Relaxed structures from a DFT study of an adlayer of NH3 on Si/Ti-terminated C54-TiSi2(131) (axes a < b < c)

They can include metastable forms and reference structures, such as a clean host or a free molecule. Learned potentials proposed many of the starting structures, and made any amorphous part.

A slab (H21N7Si48Ti24), relaxed in rev-vdW-DF2 with the first 36 atoms held:
100
Lattice="11.2998 0 0 -0.3276 9.7828 0 0 0 25" pbc="T T F"
Ti 2.534 0.134 6.02
Si -0.004 1.211 6
Si 8.731 2.317 6.04
Ti 6.192 3.394 6.02
Si 3.653 4.472 6
Si 1.088 5.578 6.04
Ti 9.849 6.655 6.02
Si 7.311 7.733 6
Si 4.746 8.839 6.04
Si 6.667 0.95 6.575
Si 4.103 2.057 6.615
Ti 1.564 3.134 6.596
Si 10.325 4.211 6.575
Si 7.76 5.317 6.615
Ti 5.221 6.395 6.596
Si 2.682 7.472 6.575
Si 0.117 8.578 6.615
Ti 8.879 9.656 6.596
Si 4.083 0.167 8.302
Si 1.518 1.274 8.342
Ti 10.279 2.351 8.322
Si 7.74 3.428 8.302
Si 5.175 4.535 8.342
Ti 2.636 5.612 8.322
Si 0.098 6.689 8.302
Si 8.832 7.796 8.342
Ti 6.294 8.873 8.322
Si 8.189 1.013 8.918
Ti 5.651 2.09 8.898
Si 3.112 3.168 8.878
Si 0.547 4.274 8.918
Ti 9.308 5.351 8.898
Si 6.769 6.428 8.878
Si 4.204 7.535 8.918
Ti 1.666 8.612 8.898
Si 10.427 9.69 8.878
Si 0.52 2.431 10.649
Si 4.174 5.633 10.594
Ti 10.356 7.849 10.634
Si 7.812 8.922 10.621
Si 5.595 0.232 10.682
Ti 3.055 1.323 10.672
Si 9.262 3.506 10.688
Ti 6.706 4.578 10.677
Si 1.585 6.765 10.651
Ti 9.747 1.041 11.189
Si 7.227 2.107 11.165
Si 4.636 3.229 11.198
Si 10.848 5.405 11.207
Ti 5.737 7.55 11.21
Si 3.207 8.676 11.216
Si 0.947 0.03 11.262
Ti 2.085 4.336 11.341
Si 8.258 6.535 11.255
Si 4.685 1.266 12.842
Ti 3.132 6.759 12.811
Si 0.637 7.884 12.791
Si 1.998 2.388 12.944
Si 8.335 4.615 12.908
Si 9.28 8.979 12.884
Ti 7.109 0.267 13.023
Ti 10.824 3.571 13.034
Si 5.58 5.717 12.956
Si 8.728 2.179 13.341
Ti 6.239 3.25 13.43
Si 7.242 7.471 13.421
Si 11.215 0.97 13.493
Si 3.753 4.187 13.49
Si 0.985 5.603 13.518
Ti 9.819 6.587 13.492
Si 4.718 8.535 13.512
Ti 2.215 9.762 13.676
H 3.785 1.932 15.229
H 1.398 7.564 15.329
N 7.289 0.212 15.376
N 10.835 3.508 15.401
N 3.395 4.737 15.523
H 2.423 5.122 15.505
H 8.25 0.471 15.637
N 3.306 1.101 15.605
N 6.569 3.739 15.649
H 6.642 4.766 15.593
N 1.566 8.552 15.583
H 10.936 2.537 15.728
H 9.923 3.856 15.717
H 4.021 5.539 15.704
N 9.768 6.966 15.732
H 6.737 9.059 15.739
H 6.655 0.893 15.809
H 0.265 4.106 15.811
H 9.796 7.991 15.805
H 7.483 3.374 15.942
H 0.674 8.978 15.866
H 3.988 0.541 16.132
H 8.873 6.66 16.128
H 2.559 1.402 16.241
H 3.493 4.036 16.277
H 10.539 6.576 16.285
H 5.884 3.502 16.374
H 2.205 8.554 16.386

A slab (H24N8Si48Ti24), relaxed in rev-vdW-DF2 with the first 36 atoms held:
104
Lattice="11.2998 0 0 -0.3276 9.7828 0 0 0 25" pbc="T T F"
Ti 2.534 0.134 6.02
Si -0.004 1.211 6
Si 8.731 2.317 6.04
Ti 6.192 3.394 6.02
Si 3.653 4.472 6
Si 1.088 5.578 6.04
Ti 9.849 6.655 6.02
Si 7.311 7.733 6
Si 4.746 8.839 6.04
Si 6.667 0.95 6.575
Si 4.103 2.057 6.615
Ti 1.564 3.134 6.596
Si 10.325 4.211 6.575
Si 7.76 5.317 6.615
Ti 5.221 6.395 6.596
Si 2.682 7.472 6.575
Si 0.117 8.578 6.615
Ti 8.879 9.656 6.596
Si 4.083 0.167 8.302
Si 1.518 1.274 8.342
Ti 10.279 2.351 8.322
Si 7.74 3.428 8.302
Si 5.175 4.535 8.342
Ti 2.636 5.612 8.322
Si 0.098 6.689 8.302
Si 8.832 7.796 8.342
Ti 6.294 8.873 8.322
Si 8.189 1.013 8.918
Ti 5.651 2.09 8.898
Si 3.112 3.168 8.878
Si 0.547 4.274 8.918
Ti 9.308 5.351 8.898
Si 6.769 6.428 8.878
Si 4.204 7.535 8.918
Ti 1.666 8.612 8.898
Si 10.427 9.69 8.878
Ti 3.045 1.327 10.639
Si 0.5 2.397 10.612
Si 4.174 5.694 10.645
Si 7.836 8.898 10.611
Si 5.573 0.248 10.663
Si 9.258 3.506 10.698
Ti 6.713 4.585 10.666
Si 1.624 6.778 10.693
Ti 10.361 7.843 10.693
Ti 9.728 1.032 11.234
Si 7.208 2.149 11.176
Si 4.605 3.284 11.222
Ti 2.097 4.313 11.162
Si 10.889 5.373 11.168
Si 8.304 6.47 11.191
Si 3.205 8.669 11.21
Si 0.95 0.01 11.269
Ti 5.745 7.588 11.32
Ti 7.123 0.275 12.834
Si 4.644 1.371 12.817
Si 1.955 2.483 12.854
Si 8.303 4.593 12.943
Si 5.68 5.655 12.922
Ti 10.778 3.543 13.021
Ti 3.196 6.843 13.042
Si 0.706 7.884 12.977
Si 9.265 8.972 12.987
Si -0.026 0.955 13.421
Si 3.566 4.247 13.424
Si 1.1 5.446 13.354
Ti 9.905 6.526 13.443
Si 7.387 7.512 13.443
Ti 2.526 0.103 13.518
Si 8.664 2.108 13.467
Ti 6.185 3.274 13.502
Si 4.672 8.859 13.487
N 10.945 3.419 15.384
N 3.354 6.686 15.401
N 6.93 7.57 15.413
H 6.012 8.064 15.45
N 2.928 0.687 15.65
H -0.069 2.454 15.601
H 4.153 6.064 15.581
H 2.773 1.701 15.71
N 6.046 2.954 15.731
N 9.816 6.53 15.697
H 3.923 0.504 15.832
H 6.087 1.93 15.829
H 0.351 4.069 15.752
H 2.523 6.202 15.761
H 6.845 6.622 15.812
H 8.679 0.368 15.937
H 10.042 3.573 15.851
H 3.505 7.574 15.894
H 7.618 8.138 15.945
H 9.9 9.754 15.915
H 9.115 5.836 15.979
H 0.754 8.182 16.033
H 5.158 3.297 16.114
H 10.714 6.247 16.1
H 9.558 7.446 16.098
H 6.822 3.347 16.273
H 2.364 0.193 16.363
N 9.038 9.578 16.461
N 0.932 8.392 17.028
H 9.486 0.255 17.372
H 1.396 7.579 17.441
H 0.024 8.489 17.489

A slab (H24N8Si48Ti24), relaxed in rev-vdW-DF2 with the first 36 atoms held:
104
Lattice="11.2998 0 0 -0.3276 9.7828 0 0 0 25" pbc="T T F"
Ti 2.534 0.134 6.02
Si -0.004 1.211 6
Si 8.731 2.317 6.04
Ti 6.192 3.394 6.02
Si 3.653 4.472 6
Si 1.088 5.578 6.04
Ti 9.849 6.655 6.02
Si 7.311 7.733 6
Si 4.746 8.839 6.04
Si 6.667 0.95 6.575
Si 4.103 2.057 6.615
Ti 1.564 3.134 6.596
Si 10.325 4.211 6.575
Si 7.76 5.317 6.615
Ti 5.221 6.395 6.596
Si 2.682 7.472 6.575
Si 0.117 8.578 6.615
Ti 8.879 9.656 6.596
Si 4.083 0.167 8.302
Si 1.518 1.274 8.342
Ti 10.279 2.351 8.322
Si 7.74 3.428 8.302
Si 5.175 4.535 8.342
Ti 2.636 5.612 8.322
Si 0.098 6.689 8.302
Si 8.832 7.796 8.342
Ti 6.294 8.873 8.322
Si 8.189 1.013 8.918
Ti 5.651 2.09 8.898
Si 3.112 3.168 8.878
Si 0.547 4.274 8.918
Ti 9.308 5.351 8.898
Si 6.769 6.428 8.878
Si 4.204 7.535 8.918
Ti 1.666 8.612 8.898
Si 10.427 9.69 8.878
Si 4.163 5.634 10.596
Ti 10.357 7.836 10.634
Si 7.816 8.939 10.617
Si 5.616 0.231 10.672
Ti 3.043 1.333 10.7
Si 0.514 2.42 10.658
Si 9.24 3.51 10.689
Ti 6.698 4.576 10.663
Si 1.586 6.758 10.653
Si 7.211 2.131 11.237
Si 4.636 3.24 11.246
Si 10.84 5.398 11.193
Si 8.251 6.537 11.217
Ti 5.742 7.553 11.182
Si 3.233 8.654 11.153
Si 0.655 9.733 11.157
Ti 9.731 1.059 11.289
Ti 2.079 4.317 11.351
Si 4.713 1.266 12.789
Si 8.316 4.591 12.835
Ti 3.123 6.793 12.812
Si 9.312 8.924 12.842
Si 5.574 5.726 12.923
Si 0.614 7.949 12.923
Ti 7.142 0.242 13.027
Ti 10.808 3.582 13.011
Si 2.119 2.425 13.109
Si 0.103 1.015 13.337
Si 0.971 5.627 13.444
Si 7.239 7.431 13.395
Si 8.655 2.244 13.477
Si 3.735 4.293 13.51
Ti 9.8 6.583 13.486
Si 4.762 8.525 13.477
Ti 2.29 9.754 13.467
Ti 6.196 3.273 13.65
N 10.943 0.625 15.337
H 7.151 5.391 15.268
H 7.958 9.208 15.326
N 7.445 0.01 15.429
H 4.233 2.185 15.36
N 11.135 3.545 15.383
H 10.589 9.377 15.371
H 9.999 1.013 15.532
H 5.509 1.17 15.474
N 3.397 4.846 15.529
H 2.451 5.289 15.51
N 5.245 2.157 15.559
H 0.7 3.007 15.554
N 6.922 4.429 15.569
H 0.04 4.497 15.71
H 4.07 5.606 15.72
N 2.377 9.336 15.727
H 7.79 3.941 15.829
N 9.814 6.607 15.779
H 3.343 8.993 15.837
H 10.369 3.149 15.946
H 1.777 8.515 15.886
H 6.436 9.214 15.939
H 7.702 0.852 15.966
H 0.312 0.984 16.034
H 10.781 6.712 16.115
H 9.449 5.729 16.167
H 9.244 7.36 16.181
H 3.436 4.137 16.282
H 6.326 4.485 16.404
H 2.517 0.254 16.453
H 5.407 2.45 16.533

A slab (H24N8Si48Ti24), relaxed in rev-vdW-DF2 with the first 36 atoms held:
104
Lattice="11.2998 0 0 -0.3276 9.7828 0 0 0 25" pbc="T T F"
Ti 2.534 0.134 6.02
Si -0.004 1.211 6
Si 8.731 2.317 6.04
Ti 6.192 3.394 6.02
Si 3.653 4.472 6
Si 1.088 5.578 6.04
Ti 9.849 6.655 6.02
Si 7.311 7.733 6
Si 4.746 8.839 6.04
Si 6.667 0.95 6.575
Si 4.103 2.057 6.615
Ti 1.564 3.134 6.596
Si 10.325 4.211 6.575
Si 7.76 5.317 6.615
Ti 5.221 6.395 6.596
Si 2.682 7.472 6.575
Si 0.117 8.578 6.615
Ti 8.879 9.656 6.596
Si 4.083 0.167 8.302
Si 1.518 1.274 8.342
Ti 10.279 2.351 8.322
Si 7.74 3.428 8.302
Si 5.175 4.535 8.342
Ti 2.636 5.612 8.322
Si 0.098 6.689 8.302
Si 8.832 7.796 8.342
Ti 6.294 8.873 8.322
Si 8.189 1.013 8.918
Ti 5.651 2.09 8.898
Si 3.112 3.168 8.878
Si 0.547 4.274 8.918
Ti 9.308 5.351 8.898
Si 6.769 6.428 8.878
Si 4.204 7.535 8.918
Ti 1.666 8.612 8.898
Si 10.427 9.69 8.878
Si 0.508 2.421 10.627
Si 4.186 5.656 10.614
Si 7.821 8.912 10.627
Si 5.593 0.252 10.691
Ti 3.05 1.325 10.653
Si 9.276 3.504 10.687
Ti 6.705 4.576 10.683
Si 1.601 6.773 10.665
Ti 10.353 7.853 10.673
Ti 9.73 1.04 11.197
Si 7.223 2.116 11.171
Si 4.641 3.216 11.181
Si 10.878 5.389 11.188
Si 8.298 6.478 11.173
Si 3.214 8.679 11.177
Si 0.94 0.029 11.251
Ti 2.093 4.328 11.273
Ti 5.736 7.578 11.304
Si 0.695 7.884 12.842
Si 1.975 2.412 12.857
Ti 3.164 6.807 12.853
Ti 7.098 0.288 12.968
Si 4.599 1.411 12.978
Si 8.32 4.672 12.966
Si 5.652 5.692 12.962
Si 9.282 9.014 12.968
Ti 10.824 3.588 13.056
Si 8.708 2.187 13.35
Ti 6.239 3.301 13.444
Si 3.696 4.296 13.406
Ti 9.908 6.572 13.432
Si 7.408 7.508 13.369
Si 4.58 8.75 13.445
Ti 2.498 0.051 13.511
Si 11.214 1.004 13.467
Si 1.076 5.556 13.477
H 6.179 1.211 15.239
N 3.24 3.995 15.34
N 6.875 0.468 15.393
N 10.638 3.591 15.418
H 2.213 4.129 15.389
N 7.022 7.344 15.361
H 6 7.502 15.467
H 3.477 3.021 15.584
H 9.717 4.012 15.605
H 7.268 6.385 15.645
N 10.305 7.091 15.646
N 6.328 3.661 15.75
H 10.277 8.121 15.673
H 7.71 0.889 15.822
H 10.628 2.629 15.783
H -0.013 6.798 15.772
N 2.035 9.721 15.763
H 7.334 3.832 15.881
H 0.043 4.15 15.915
H 7.544 8.023 15.93
H 5.835 4.525 16.01
H 3.671 4.683 15.994
H 3.917 6.929 16.041
H 1.881 8.724 15.964
H 6.109 9.581 16.039
H 1.565 0.472 16.128
H 3.219 0.217 16.254
H 6.06 2.943 16.433
H 9.766 6.723 16.438
N 4.006 6.374 16.914
H 3.096 6.443 17.388
H 4.681 6.863 17.515

A slab (H24N8Si48Ti24), relaxed in rev-vdW-DF2 with the first 36 atoms held:
104
Lattice="11.2998 0 0 -0.3276 9.7828 0 0 0 25" pbc="T T F"
Ti 2.534 0.134 6.02
Si -0.004 1.211 6
Si 8.731 2.317 6.04
Ti 6.192 3.394 6.02
Si 3.653 4.472 6
Si 1.088 5.578 6.04
Ti 9.849 6.655 6.02
Si 7.311 7.733 6
Si 4.746 8.839 6.04
Si 6.667 0.95 6.575
Si 4.103 2.057 6.615
Ti 1.564 3.134 6.596
Si 10.325 4.211 6.575
Si 7.76 5.317 6.615
Ti 5.221 6.395 6.596
Si 2.682 7.472 6.575
Si 0.117 8.578 6.615
Ti 8.879 9.656 6.596
Si 4.083 0.167 8.302
Si 1.518 1.274 8.342
Ti 10.279 2.351 8.322
Si 7.74 3.428 8.302
Si 5.175 4.535 8.342
Ti 2.636 5.612 8.322
Si 0.098 6.689 8.302
Si 8.832 7.796 8.342
Ti 6.294 8.873 8.322
Si 8.189 1.013 8.918
Ti 5.651 2.09 8.898
Si 3.112 3.168 8.878
Si 0.547 4.274 8.918
Ti 9.308 5.351 8.898
Si 6.769 6.428 8.878
Si 4.204 7.535 8.918
Ti 1.666 8.612 8.898
Si 10.427 9.69 8.878
Si 0.507 2.397 10.62
Si 4.17 5.68 10.62
Si 7.829 8.918 10.634
Si 5.571 0.25 10.693
Ti 3.047 1.333 10.658
Si 9.263 3.501 10.684
Ti 6.71 4.582 10.658
Si 1.623 6.773 10.687
Ti 10.367 7.85 10.688
Ti 9.73 1.038 11.227
Si 7.187 2.126 11.152
Si 4.607 3.277 11.237
Ti 2.095 4.306 11.17
Si 10.878 5.379 11.168
Si 8.307 6.473 11.167
Si 3.208 8.668 11.203
Si 0.946 0.027 11.286
Ti 5.748 7.583 11.271
Si 4.634 1.379 12.9
Si 1.935 2.478 12.9
Si 5.62 5.676 12.858
Si 0.711 7.886 12.887
Ti 7.127 0.313 12.968
Ti 10.777 3.57 13.005
Si 8.266 4.718 12.992
Ti 3.169 6.828 13.029
Si 9.329 8.987 12.97
Si 8.63 2.287 13.275
Si 3.564 4.253 13.411
Si 1.093 5.426 13.358
Ti 9.919 6.564 13.442
Si 7.387 7.533 13.352
Si 4.658 8.802 13.437
Ti 2.518 0.082 13.526
Si 11.256 1.009 13.489
Ti 6.176 3.327 13.486
N 7.368 0.378 15.343
N 6.9 7.187 15.335
N 10.593 3.571 15.368
N 3.042 6.803 15.407
H 5.898 7.456 15.428
H 7.007 6.166 15.45
H 7.425 1.365 15.611
H 9.656 3.891 15.649
H 7.962 9.765 15.579
H 10.717 2.606 15.703
H 3.126 5.831 15.73
N 10.204 6.95 15.687
H 2.108 7.133 15.681
H 10.237 7.977 15.748
N 2.582 0.209 15.762
N 5.86 3.354 15.754
H 0.003 4.184 15.786
H 2.602 3.462 15.879
H 5.292 4.197 15.904
H -0.163 6.59 15.924
H 3.745 7.39 15.879
H 6.304 9.703 15.899
H 5.272 2.552 16.016
H 2.596 1.182 16.136
H 7.444 7.679 16.059
H 3.085 9.517 16.136
H 1.422 9.541 16.158
H 6.668 3.392 16.385
H 9.55 6.597 16.397
N 2.541 3.024 16.818
H 1.6 3.213 17.179
H 3.191 3.524 17.431
